Relaxed structures: amorphous Sn79Ga21 oxide

A learned potential made each cell by melting and quenching, and DFT then relaxed it at 0 K.

A cell of the glass, with its volume free (Ga8O66Sn27), relaxed in r2SCAN+rVV10:
101
Lattice="10.7034 0 0 0 10.7034 0 0 0 10.7034" pbc="T T T"
O 2.605 1.758 0.252
O 2.224 9.743 0.346
O 5.065 2.449 0.43
O 7.888 2.119 0.535
Sn 3.994 8.89 0.651
Sn 0.353 3.989 0.932
O 8.842 7.746 0.924
O 0.322 6.101 1.04
Sn 6.591 3.692 1.119
Sn 1.101 0.558 1.221
O 5.835 8.132 1.245
Ga 3.504 3.143 1.294
O 3.544 6.969 1.375
O 2.253 4.504 1.475
O 7.073 5.673 1.595
O 9.963 10.419 1.631
Sn 8.021 0.491 1.742
Ga 8.915 6.022 1.685
O 4.848 4.511 1.918
O 0.592 2.357 2.046
O 9.29 4.197 1.959
Sn 5.317 6.428 2.261
Sn 1.869 6.365 2.429
O 1.083 8.228 2.502
Ga 9.684 8.69 2.509
O 4.036 9.584 2.558
O 7.705 9.42 2.654
O 6.077 0.719 2.804
O 6.92 3.228 3.054
O 1.551 0.335 3.211
O 3.439 2.635 3.173
O 8.872 1.444 3.315
O 9.366 6.916 3.279
Ga 8.828 3.265 3.525
O 0.855 5.085 3.695
Sn 2.381 9.223 3.737
Sn 5.915 9.555 3.669
Sn 5.331 2.304 3.89
Ga 10.449 0.744 4.043
O 3.032 7.216 3.993
O 5.706 7.413 3.991
O 10.214 9.566 4.064
Sn 1.841 3.342 4.373
O 10.655 2.684 4.696
O 8.507 4.613 4.794
Sn 9.961 6.118 5.012
O 4.2 9.46 5.045
O 5.355 3.808 5.285
Ga 4.288 7.582 5.398
O 5.283 1.095 5.45
O 6.934 9.661 5.45
O 0.803 7.352 5.626
O 1.838 9.911 5.611
O 2.645 4.691 5.676
O 3 2.115 5.757
O 9.993 0.528 5.902
O 9.103 7.851 5.911
O 7.818 2.23 5.964
Sn 10.605 9.228 5.963
Sn 7.097 4.213 6.263
Sn 3.439 0.206 6.434
O 10.599 4.996 6.561
Sn 9.83 2.4 6.748
Sn 6.76 0.59 6.756
Sn 3.879 3.688 6.934
O 7.638 6.065 6.928
O 3.15 7.273 6.867
O 5.527 7.656 6.903
Sn 7.442 8.177 6.871
Sn 1.56 5.999 7.055
O 0.987 2.511 7.319
O 5.494 4.748 7.608
O 4.992 10.613 7.689
O 7.938 9.97 7.76
O 8.425 3.831 7.862
O 0.134 9.563 7.871
O 3.012 5.094 8.276
Sn 4.455 6.612 8.347
O 2.498 0.061 8.354
O 9.169 1.474 8.5
O 6.437 1.787 8.467
O 3.602 2.407 8.5
O 0.995 7.04 8.735
Sn 7.745 5.629 8.897
O 8.25 7.742 8.865
Sn 1.604 1.999 9.105
Sn 1.693 9.019 9.141
Sn 9.493 10.291 9.198
Ga 7.902 2.562 9.314
Sn 4.821 1.114 9.493
O 3.528 8.075 9.481
O 6.053 6.727 9.617
O 0.567 3.585 9.765
O 6.959 4.098 9.924
O 0.335 0.702 10.038
Ga 10.397 7 10.132
O 9.224 5.569 10.193
O 10.629 8.832 10.215
Sn 7.217 8.334 10.547
O 5.256 10.187 10.493
O 7.938 10.207 10.522

A cell of the glass, with its volume free (Ga6O63Sn27), relaxed in r2SCAN+rVV10:
96
Lattice="10.7073 0 0 0 10.7073 0 0 0 10.7073" pbc="T T T"
O 9.836 1.317 0.106
O 4.403 0.87 0.354
Sn 8.994 5.637 0.533
O 4.715 3.486 0.595
O 2.369 5.815 0.61
Ga 0.6 1.588 1.088
O 1.764 3.12 1.125
O 4.874 6.212 1.184
O 9.391 7.557 1.171
Sn 6.089 0.038 1.304
O 7.015 1.769 1.277
O 2.387 8.63 1.336
O 7.363 4.651 1.388
Sn 3.659 2.143 1.772
O 2.156 0.8 1.889
O 5.28 8.997 1.944
O 10.357 5.465 2.144
Sn 1.63 4.758 2.278
Sn 3.766 7.595 2.276
O 7.649 9.846 2.367
Sn 6.18 5.61 2.608
O 10.378 1.275 2.818
O 7.585 7.007 2.839
Sn 1.776 9.826 2.821
O 4.966 0.896 2.963
O 3.485 3.708 3.033
O 10.607 9.135 2.997
Sn 9.601 7.269 3.224
Ga 6.507 8.493 3.316
O 2.615 6.175 3.367
Sn 9.138 10.527 3.532
O 5.171 7.017 3.657
O 0.913 3.723 3.873
O 2.941 8.68 3.993
O 5.989 4.361 4.149
O 1.881 0.451 4.381
Ga 0.501 1.93 4.425
O 8.658 8.637 4.516
O 7.665 0.887 4.555
O 0.307 6.592 4.602
O 8.649 5.409 4.657
Sn 5.672 0.614 4.846
Sn 4.103 4.054 4.904
O 6.105 9.328 4.957
Sn 10.427 4.716 5.15
Sn 2.179 7.224 5.176
O 10.152 0.323 5.294
O 9.69 2.859 5.289
O 4.465 2.157 5.449
Sn 7.167 4.74 5.842
O 2.527 4.757 5.873
O 1.075 8.652 6.235
Sn 8.697 1.402 6.298
O 1.453 2.064 6.271
O 7.128 2.739 6.329
O 6.647 6.634 6.345
Sn 7.64 8.482 6.261
Sn 1.446 10.696 6.266
O 3.65 7.303 6.463
O 5.186 4.414 6.691
O 5.529 0.496 6.934
O 0.236 4.791 7.075
O 9.165 7.609 7.225
O 8.047 10.36 7.184
Sn 5.395 2.514 7.403
Sn 1.972 3.579 7.527
O 2.906 10.209 7.568
O 8.057 4.962 7.692
O 0.159 10.612 7.791
O 6.444 8.462 7.946
Sn 10.643 8.602 8.031
O 9.171 2.068 8.103
Sn 3.63 8.299 8.136
O 3.569 2.368 8.319
Sn 6.62 6.396 8.448
Sn 9.666 4.026 8.511
Sn 6.508 10.396 8.567
O 1.706 7.759 8.845
O 2.657 4.981 8.87
O 0.676 2.992 8.954
O 6.319 1.764 9.082
O 4.675 6.85 9.139
Ga 10.583 1.159 9.168
Sn 3.307 0.582 9.347
O 4.602 9.727 9.286
O 5.923 4.593 9.357
O 10.381 5.687 9.701
Ga 1.43 6.138 9.736
O 9.845 9.199 9.699
O 1.539 0.7 10.067
O 7.717 6.87 10.069
O 8.642 3.876 10.221
Sn 4.157 5.169 10.279
O 7.129 9.895 10.417
Ga 8.454 8.573 10.62
Sn 6.769 3.151 10.654

A cell of the glass, with its volume free (Ga8O66Sn27), relaxed in r2SCAN+rVV10:
101
Lattice="10.7296 0 0 0 10.7296 0 0 0 10.7296" pbc="T T T"
Sn 6.035 3.873 0.25
Sn 9.386 3.181 0.472
Sn 2.857 5.269 0.455
O 4.055 3.595 0.601
Sn 6.207 6.988 0.606
Sn 10.078 7.163 0.646
Ga 8.529 10.328 0.671
O 0.538 2.582 1.1
Sn 4.333 1.359 1.223
O 4.233 6.699 1.301
O 1.472 6.84 1.257
O 4.63 9.917 1.284
O 6.077 2.343 1.528
Sn 2.995 8.315 1.632
O 9.729 9.187 1.56
O 1.622 9.841 1.555
O 6.817 5.313 1.679
O 7.355 10.565 2.057
O 2.054 4.607 2.245
O 8.653 2.882 2.287
O 6.818 7.917 2.311
O 9.655 6.401 2.483
Ga 7.39 1.596 2.639
O 2.986 1.652 2.662
Sn 1.333 2.787 2.955
Sn 5.774 9.553 3.026
Sn 0.242 9.864 3.004
Sn 0.908 5.96 3.333
Sn 7.676 6.187 3.327
O 5.274 0.772 3.359
O 3.989 8.497 3.394
O 1.204 8.085 3.462
O 0.202 1.117 3.612
O 0.145 4.111 3.925
Ga 4.003 1.764 4.327
O 5.27 3.295 4.437
O 5.878 6.324 4.354
O 7.757 1.202 4.529
O 8.123 4.589 4.502
O 2.547 3.092 4.613
O 2.75 6.162 4.557
O 9.725 9.784 4.625
O 2.665 10.218 4.915
O 8.16 7.416 4.953
Sn 2.609 8.193 4.963
O 6.242 9.427 4.975
O 10.586 6.364 5.106
Sn 4.513 5.059 5.18
Sn 7.117 2.957 5.422
Sn 9.94 0.961 5.466
Ga 9.828 8.064 5.598
Sn 9.828 4.605 5.659
O 9.138 2.748 6.007
Sn 6.411 7.601 5.999
O 0.85 8.573 6.113
O 3.776 1.535 6.232
Ga 7.114 10.649 6.239
O 0.971 1.191 6.468
Sn 2.174 2.893 6.566
O 6.367 4.363 6.565
O 4.814 6.52 6.584
O 6.398 1.523 6.819
O 3.386 4.52 6.829
O 0.65 4.086 6.899
O 3.206 8.291 6.902
Sn 2.514 10.465 6.87
O 8.932 0.337 7.133
O 6.769 9.193 7.329
O 9.453 8.126 7.482
O 9.085 4.994 7.639
O 7.117 6.734 7.739
Sn 3.159 6.393 7.751
Ga 0.51 8.22 8.008
O 4.245 10.491 8.003
O 1.127 6.438 8.068
Sn 4.837 1.739 8.162
O 2.72 2.108 8.373
Sn 7.109 4.819 8.352
O 1.479 9.77 8.378
Sn 0.073 4.791 8.747
Sn 7.871 8.272 8.77
O 5.617 3.374 8.931
Ga 9.399 0.805 8.984
O 10.319 2.802 9.231
O 3.546 6.254 9.604
O 8.493 9.935 9.602
O 1.764 4.185 9.811
O 6.004 5.612 9.915
O 0.167 8.279 9.947
O 6.022 8.473 9.941
Sn 4.575 9.81 9.87
O 0.27 0.522 9.964
O 5.378 0.918 10.039
Sn 1.489 2.16 10.027
O 7.857 3.828 10.053
O 2.959 8.761 10.344
Ga 1.331 9.779 10.313
O 8.217 7.291 10.549
O 10.134 5.219 10.635
O 2.839 0.843 10.687
O 8.647 1.342 10.702

A cell of the glass, with its volume free (Ga6O63Sn27), relaxed in r2SCAN+rVV10:
96
Lattice="10.6371 0 0 0 10.6371 0 0 0 10.6371" pbc="T T T"
Sn 2.582 7.193 0.076
O 9.777 1.653 0.248
Ga 5.149 5.669 0.153
O 4.628 0.528 0.296
O 1.021 3.778 0.29
O 6.894 6.181 0.374
O 3.53 8.867 0.564
Sn 6.012 2.08 0.857
Sn 2.677 0.065 0.976
O 9.262 7.031 1.04
O 0.838 9.717 0.958
O 3.642 5.787 1.163
Sn 8.422 5.128 1.315
Sn 5.464 9.54 1.339
Sn 0.277 2.742 1.801
O 7.146 3.536 1.844
O 1.494 7.017 1.828
O 6.8 0.499 1.853
O 4.711 3.027 1.999
O 1.942 1.503 2.218
Sn 10.629 8.331 2.154
O 8.849 9.399 2.299
O 9.826 4.357 2.566
O 6.148 8.195 2.586
O 3.888 10.362 2.64
O 1.965 3.985 2.933
Ga 3.187 2.632 2.982
Sn 2.713 5.828 2.988
O 7.772 5.896 3.116
O 9.902 1.646 3.156
Sn 8.26 0.591 3.322
Sn 5.965 3.694 3.575
O 4.86 5.404 3.591
Sn 7.843 8.016 3.59
O 3.504 7.567 3.709
O 9.825 7.365 3.781
O 1.106 9.113 3.775
O 6.805 1.785 4.213
Sn 3.117 9.518 4.3
O 4.302 2.795 4.445
Sn 9.087 5.059 4.459
O 1.439 6.072 4.599
O 8.209 9.773 4.776
Sn 4.922 6.958 4.982
O 5.032 9.171 5.033
O 7.313 4.116 5.087
O 6.887 7.231 5.19
Sn 0.532 7.8 5.341
O 3.169 0.487 5.543
O 10.405 4.088 5.606
O 8.958 1.514 5.832
O 1.975 3.06 5.789
O 9.249 6.357 5.943
O 3.819 5.408 6.02
O 2.292 8.725 6.045
Ga 3.623 2.223 6.059
Sn 7.112 2.354 6.213
Sn 0.132 2.282 6.328
Sn 1.769 4.994 6.298
O 0.536 0.383 6.479
O 10.016 8.695 6.791
Sn 8.774 10.292 6.784
O 6.814 0.449 6.944
Ga 7.808 6.932 6.902
Sn 5.65 9.368 6.916
O 4.812 7.511 6.995
O 5.211 2.597 7.055
O 0.984 6.664 7.052
Sn 2.267 10.347 7.282
O 6.592 5.633 7.457
O 7.463 8.709 7.474
O 2.844 1.676 7.838
O 8.076 3.204 7.804
Sn 4.54 5.638 7.904
O 4.301 10.242 8.105
O 2.662 4.587 8.156
O 0.225 2.91 8.282
O 9.307 0.663 8.511
Sn 10.626 7.652 8.499
O 8.724 6.692 8.709
Sn 4.772 1.504 8.81
Ga 7.349 4.603 8.811
O 1.271 9.368 8.758
Ga 9.191 2.511 9.239
Sn 1.995 3.029 9.377
O 5.55 4.499 9.409
O 4.205 6.774 9.537
O 6.589 1.86 9.645
O 0.993 6.629 9.811
O 9.551 8.927 9.758
Sn 10.596 10.626 9.946
O 1.731 1.001 10.074
O 3.846 2.754 10.056
O 8.579 4.142 10.155
Sn 7.978 7.815 10.287
O 6.47 9.016 10.329

A cell of the glass, with its volume free (Ga8O66Sn27), relaxed in r2SCAN+rVV10:
101
Lattice="10.7439 0 0 0 10.7439 0 0 0 10.7439" pbc="T T T"
O 2.032 6.489 0.037
O 3.755 9.909 0.001
Sn 5.507 1.717 0.174
Sn 0.644 4.884 0.338
O 8.742 8.014 0.414
Sn 0.029 7.871 0.712
O 7.696 2.593 0.837
O 7.803 5.056 0.792
Ga 3.626 6.528 1.02
O 5.29 7.707 1.202
Sn 7.19 6.881 1.261
Sn 8.197 0.747 1.594
O 10.065 1.269 1.719
O 5.338 3.059 1.725
O 5.232 0.475 1.82
O 1.087 3.663 1.919
O 0.167 6.202 1.853
Sn 4.379 9.413 2.036
O 2.842 8.013 2.095
O 7.692 9.68 2.17
O 0.093 9.083 2.29
Sn 7.096 3.851 2.437
Ga 10.37 2.72 2.75
O 3.58 5.56 2.673
O 6.362 5.745 2.787
O 8.596 7.119 2.817
O 7.485 1.9 3.128
O 2.93 10.302 3.146
Ga 4.973 1.816 3.157
O 3.161 2.292 3.184
O 9.101 4.112 3.177
Sn 2.403 4.148 3.46
Sn 8.988 9.027 3.518
Ga 4.916 6.617 3.562
Sn 10.012 5.911 3.72
Sn 1.663 8.741 3.729
O 5.245 8.461 3.777
Ga 2.178 0.984 4.14
O 5.877 3.247 4.232
O 8.896 0.194 4.287
O 0.539 2.147 4.281
O 0.931 5.042 4.418
O 5.605 0.407 4.485
O 10.529 7.894 4.506
O 0.972 10.356 4.705
Sn 7.151 1.528 5.117
O 2.749 7.797 5.082
O 7.88 8.473 5.132
O 4.757 5.935 5.218
O 3.142 4.018 5.373
Sn 6.081 9.312 5.534
Sn 10.314 0.793 5.559
O 9.502 5.941 5.696
O 2.658 1.423 5.818
O 8.831 2.431 5.816
Sn 5.154 4.092 5.925
O 7.058 4.866 6.164
Ga 9.656 7.977 6.281
O 7.241 0.107 6.61
O 5.681 2.282 6.602
Sn 8.991 4.268 6.599
Sn 3.685 6.963 6.586
O 9.84 9.871 6.645
Ga 1.912 4.034 6.743
O 5.633 7.687 6.846
O 4.558 9.946 6.755
Sn 4.011 1.167 7.127
O 0.138 3.799 7.324
O 0.324 1.176 7.439
O 2.199 5.781 7.423
O 0.515 8.119 7.494
O 8.404 7.425 7.585
O 4.864 5.177 7.741
Sn 6.711 6.173 7.746
O 3.202 2.999 7.809
Sn 0.294 10.06 8.343
O 8.262 4.875 8.389
O 3.389 7.823 8.448
O 2.727 10.671 8.418
Sn 7.408 0.489 8.581
O 8.621 2.151 8.735
O 5.238 0.787 8.83
O 6.497 9.342 8.844
Sn 4.479 9.487 8.81
Sn 1.476 7.068 8.873
Sn 0.118 2.516 8.98
O 9.104 10.054 9.165
Sn 8.125 8.297 9.314
Sn 3.889 3.954 9.439
O 5.931 3.246 9.599
O 1.693 3.894 9.666
O 6.801 6.817 9.701
O 10.521 6.402 9.868
O 0.747 0.852 9.954
Sn 7.93 3.738 9.978
O 0.955 8.875 9.961
Ga 2.561 0.575 10.194
O 9.959 3.628 10.399
O 3.556 2.109 10.532
O 7.076 0.426 10.614
O 4.444 5.339 10.645
